Relaxed structures from a DFT study of a regular O atom near the interface of amorphous HfO2 on amorphous InGaZn4O7

They can include metastable forms and reference structures, such as a clean host or a free molecule. Learned potentials proposed many of the starting structures, and made any amorphous part.

A reaction's end (Ga11HHf40In11O157Zn44, charge +1), relaxed in HSE06:
264
Lattice="11 0 0 0 11 0 0 0 26.5684" pbc="T T T"
O 4.388 8.589 0.12
O 10.935 7.094 0.546
O 2.934 6.463 0.646
In 1.476 2.496 0.836
O 6.778 8.944 0.907
O 9.71 9.482 0.876
Zn 0.158 10.77 1.05
Zn 7.332 7.076 1.097
O 6.161 5.52 1.319
Zn 5.905 1.75 1.394
Zn 2.843 8.362 1.397
O 1.277 4.454 1.454
O 1.85 9.953 1.526
O 5.149 10.943 1.513
In 7.981 10.49 1.56
Zn 4.414 6.03 1.946
O 10.878 1.562 2.032
Zn 3.316 0.056 2.167
Zn 10.148 7.912 2.156
O 7.834 1.401 2.301
O 2.633 1.868 2.465
Zn 5.534 9.135 2.474
O 5.431 3.164 2.601
O 8.909 4.097 2.67
Zn 6.929 4.32 2.665
Ga 9.315 2.335 2.761
O 8.427 7.217 2.801
O 4.216 7.812 2.853
Zn 1.493 5.157 3.185
O 3.47 5.414 3.6
O 7.035 9.932 3.574
Zn 1.003 1.84 3.711
In 3.758 3.194 3.722
O 0.132 6.498 3.658
O 10.232 9.174 3.91
O 3.969 10.648 4.048
In 9.076 5.667 4.091
Zn 5.787 0.199 4.412
O 1.747 3.522 4.432
Zn 8.214 8.653 4.407
O 9.96 1.892 4.517
O 7.109 4.854 4.587
Ga 3.591 7.069 4.551
O 2.189 8.385 4.576
Ga 0.411 7.978 4.724
Zn 10.119 10.951 4.723
O 1.256 0.306 5.11
O 5.032 2.119 5.094
Ga 2.733 10.054 5.188
Zn 6.406 3.374 5.537
O 8.226 7.175 5.7
O 5 7.434 5.67
Zn 6.453 6.21 5.835
Zn 1.076 4.689 5.892
O 10.051 4.993 5.866
Zn 9.575 3.071 6.109
O 8.895 10.415 6.121
O 2.394 6.101 6.245
O 5.996 10.817 6.411
O 0.117 7.992 6.538
Ga 1.175 1.372 6.646
Zn 4.652 1.267 6.766
O 7.77 2.415 6.776
O 0.476 3.028 6.926
Zn 5.33 8.941 6.86
O 3.288 9.496 6.902
Ga 7.674 0.494 6.954
O 5.511 4.672 6.964
In 9.559 6.694 7.246
O 2.835 1.117 7.401
Zn 10.221 9.629 7.378
Zn 3.772 5.396 7.462
Zn 2.067 7.73 7.511
O 0.068 0.372 7.719
O 7.879 5.292 8.275
O 6.321 8.212 8.425
O 5.187 1.994 8.518
In 6.506 3.591 8.495
Ga 2.671 10.477 8.493
Zn 0.638 3.922 8.721
H 8.71 5.024 8.717
O 9.4 8.406 8.716
O 7.651 0.232 8.76
O 10.475 5.501 8.759
O 3.498 6.912 8.792
O 1.424 9.142 8.806
O 2.595 4.183 8.908
Zn 3.285 2.38 9.231
Ga 0.244 0.964 9.456
Zn 5.74 0.5 9.629
O 4.182 10.238 9.635
In 6.709 6.471 9.697
Zn 4.563 8.311 9.723
O 2.046 0.804 9.834
O 10.697 2.634 9.834
In 7.709 9.329 9.83
O 5.346 4.916 10.053
In 10.934 8.985 10.281
O 7.351 3.115 10.446
In 3.274 5.561 10.432
O 10.089 10.919 10.373
Zn 8.257 1.343 10.463
Ga 10.278 5.967 10.517
O 8.426 6.118 10.921
O 0.575 7.149 10.97
O 6.214 8.07 10.953
O 4.048 2.139 11.059
O 6.922 10.992 11.114
Zn 5.557 3.356 11.417
O 9.008 8.862 11.479
In 3.32 0.029 11.56
O 3.745 7.309 11.606
Zn 8.443 4.269 11.669
O 10.463 4.592 11.741
Zn 10.751 2.647 11.791
O 1.556 9.89 11.934
Zn 2.03 8.032 12.128
O 2.414 4.721 12.159
O 9.084 1.612 12.321
Zn 9.447 10.631 12.252
Zn 2.738 2.718 12.428
Zn 8.28 7.428 12.57
Ga 5.16 8.018 12.63
O 4.728 9.818 12.622
O 1.019 1.882 12.982
Zn 6.402 10.812 12.968
Zn 0.593 5.459 13.116
O 5.148 4.011 13.217
O 6.523 7.01 13.424
O 3.703 0.984 13.466
O 8.19 4.1 13.576
O 1.435 7.151 13.725
Zn 1.038 10.88 13.716
O 6.546 1.627 13.819
Zn 3.492 4.992 13.81
Ga 8.277 2.276 13.901
O 9.549 6.671 13.89
O 10.2 9.975 13.89
Zn 6.506 5.086 13.993
Zn 10.751 8.122 14.333
O 7.191 9.566 14.27
O 2.927 3.176 14.449
O 10.932 4.288 14.649
O 4.499 8.145 14.627
Zn 4.058 10.282 14.601
Hf 4.802 2.224 14.715
O 2.191 9.724 14.896
Hf 1.094 2.681 15.015
O 9.327 1.533 15.208
Hf 9.275 5.266 15.365
Hf 2.567 7.715 15.418
Hf 8.746 10.308 15.397
O 3.051 5.753 15.516
Hf 6.514 7.834 15.533
O 0.971 0.836 15.594
O 7.267 5.891 15.627
O 4.757 0.671 16.022
O 5.061 3.768 16.063
O 0.637 7.901 16.136
O 8.462 8.337 16.131
O 8.185 3.755 16.236
O 7.53 0.454 16.543
O 10.263 9.967 16.622
O 1.789 3.3 16.826
Hf 1.315 10.27 16.881
O 5.381 6.573 17.008
O 5.838 9.103 16.972
O 9.812 6.014 17.149
Hf 8.72 2.064 17.241
Hf 3.348 4.611 17.197
O 2.903 8.752 17.179
Hf 6.583 4.701 17.386
Hf 10.111 8.017 17.484
Hf 5.842 0.06 17.674
O 1.935 0.697 18.08
O 10.224 3.49 18.07
Hf 4.473 7.909 18.19
O 10.143 1.008 18.296
O 7.224 2.849 18.333
O 2.983 6.227 18.365
Hf 0.883 2.288 18.528
O 4.877 4.252 18.522
O 0.349 9.367 18.638
O 7.664 5.791 18.747
O 8.754 8.645 18.925
O 7.485 0.276 19.004
O 4.738 9.859 18.967
O 5.076 1.467 19.211
O 2.314 3.795 19.2
Hf 9.533 5.08 19.201
O 0.291 6.843 19.338
Hf 9.342 10.588 19.577
O 5.622 7.41 19.84
Hf 4.172 3.205 20.107
Hf 1.826 5.66 20.112
Hf 7.188 1.963 20.324
Hf 7.651 7.671 20.302
O 8.633 3.607 20.384
Hf 1.055 8.748 20.385
O 0.614 1.979 20.523
O 2.383 10.289 20.57
Hf 4.341 10.945 20.558
O 10.927 4.652 20.733
O 2.724 7.544 20.673
O 8.965 1.1 20.849
O 8.967 6.377 20.933
O 5.882 3.389 21.114
O 10.859 10.315 21.05
O 3.317 1.64 21.181
O 3.544 4.952 21.208
O 8.334 9.494 21.286
O 6.143 0.493 21.429
Hf 9.993 2.712 21.577
Hf 4.68 7.361 21.68
Hf 1.566 0.694 21.842
O 4.7 9.42 21.893
O 10.94 7.956 22.067
O 6.699 7.962 22.163
O 1.382 5.902 22.325
Hf 10.201 5.87 22.471
O 5.734 5.864 22.649
O 7.833 2.506 22.67
Hf 6.58 10.015 22.716
Hf 9.874 9.838 22.85
O 10.825 1.126 22.947
O 1.707 3.213 22.956
Hf 6.525 4.046 22.973
O 1.603 9.699 23.002
O 10.28 3.918 23.199
Hf 2.925 4.636 23.15
O 8.261 5.464 23.438
O 3.557 7.261 23.367
Hf 1.529 7.683 23.454
O 4.604 3.458 23.629
O 8.268 10.854 23.565
O 2.357 0.962 23.777
O 8.828 8.24 23.783
Hf 7.098 7.053 24.096
O 5.715 0.568 24.233
Hf 0.517 2.444 24.491
O 10.952 6.7 24.478
O 6.049 8.868 24.499
Hf 7.742 1.483 24.643
O 10.765 9.654 24.742
Hf 4.047 1.855 24.848
Zn 9.12 4.115 24.894
O 2.445 5.657 24.857
O 7.162 3.549 24.963
Hf 1.824 10.41 24.988
O 9.524 2.075 25.108
O 5.586 6.098 25.258
O 2.135 8.394 25.274
Hf 3.895 7.137 25.461
O 2.381 2.888 25.575
Hf 9.841 8.075 25.633
O 10.971 4.086 25.731
O 3.65 10.998 25.753
O 8.184 6.975 25.908
O 0.812 0.862 26.05
Hf 5.545 10.159 26.053
O 7.255 0.383 26.322
Zn 5.884 4.377 26.252
O 5.082 2.584 26.374
Hf 1.072 5.622 26.388
